Relaxed point defects in ZnMg4Se5 (P21)

Each is one defect in a periodic cell, named by the atoms that it adds and removes. Nearby atoms may have rearranged, and its site needn't be the most stable one. Unless it was free, the lattice is the bulk crystal's, which may come from another functional.

One Se vacancy (Mg32Se39Zn8), relaxed in HSE06:
79
Lattice="-3.6325 6.7748 10.4625 3.6325 6.7748 -10.4625 -14.5197 0 0.0024" pbc="T T T"
Se -9.646 5.86 -8.361
Se -2.394 5.869 -8.359
Mg -4.816 6.732 -8.448
Mg 2.457 6.743 -8.407
Se -6.023 5.939 -6.316
Se 1.24 5.946 -6.282
Mg -8.465 6.751 -6.251
Mg -1.202 6.756 -6.255
Se -8.481 9.336 -6.294
Se -1.226 9.345 -6.327
Mg -2.434 3.358 -4.201
Mg -9.655 3.49 -4.167
Mg -4.86 6.753 -4.164
Se -4.916 9.334 -4.168
Mg -2.457 10.143 -4.192
Se -2.405 5.946 -4.118
Mg -12.093 6.756 -4.141
Se -12.08 9.338 -4.119
Mg -9.594 9.989 -4.054
Se -9.605 6.102 -4.04
Se -8.488 2.484 -2.106
Se -1.223 2.473 -2.104
Mg -6.118 3.481 -2.066
Se -13.398 5.934 -2.069
Se -6.222 6.091 -2.088
Zn -1.221 6.753 -2.089
Zn -8.473 7.412 -2.087
Se -1.242 9.239 -2.111
Mg -6.259 9.979 -2.066
Mg -13.323 3.347 -2.037
Mg -13.359 10.153 -2.041
Se -2.407 5.945 -0.064
Se -9.616 6.099 -0.145
Mg -9.595 9.985 -0.149
Se -9.639 12.612 -0.114
Se -2.419 12.729 -0.07
Se -4.881 2.568 0.029
Mg -2.415 3.357 0
Mg -9.64 3.485 -0.033
Mg -12.102 6.748 0.011
Mg -4.863 6.746 -0.009
Se -12.09 9.335 0.049
Se -4.911 9.335 0.045
Mg -2.44 10.142 -0.021
Mg -12.072 13.518 0.003
Mg -4.886 13.512 -0.033
Se -12.072 2.575 0.102
Se -8.391 2.565 2.044
Mg -8.432 6.751 2.042
Se -8.374 9.336 2.031
Se -1.12 2.557 2.091
Zn -13.296 3.382 2.121
Zn -6.033 3.363 2.085
Se -6.024 5.845 2.107
Se -13.284 5.862 2.122
Mg -1.177 6.754 2.058
Se -1.121 9.343 2.056
Zn -13.279 10.155 2.092
Zn -6.034 10.164 2.095
Mg -9.669 3.382 4.132
Se -12.145 9.345 4.149
Se -4.858 9.336 4.118
Mg -9.681 10.137 4.129
Mg -2.386 3.377 4.186
Se -9.661 5.962 4.163
Se -2.389 5.957 4.188
Mg -12.111 6.739 4.24
Mg -4.84 6.745 4.207
Mg -2.393 10.139 4.166
Mg -15.697 6.749 6.323
Mg -8.514 6.75 6.329
Se -15.702 9.345 6.305
Se -8.521 9.348 6.303
Se -13.264 5.838 6.385
Se -6.05 5.954 6.351
Se -9.82 5.832 8.376
Se -17.029 5.964 8.391
Zn -12.112 6.779 8.37
Zn -4.86 6.771 8.373
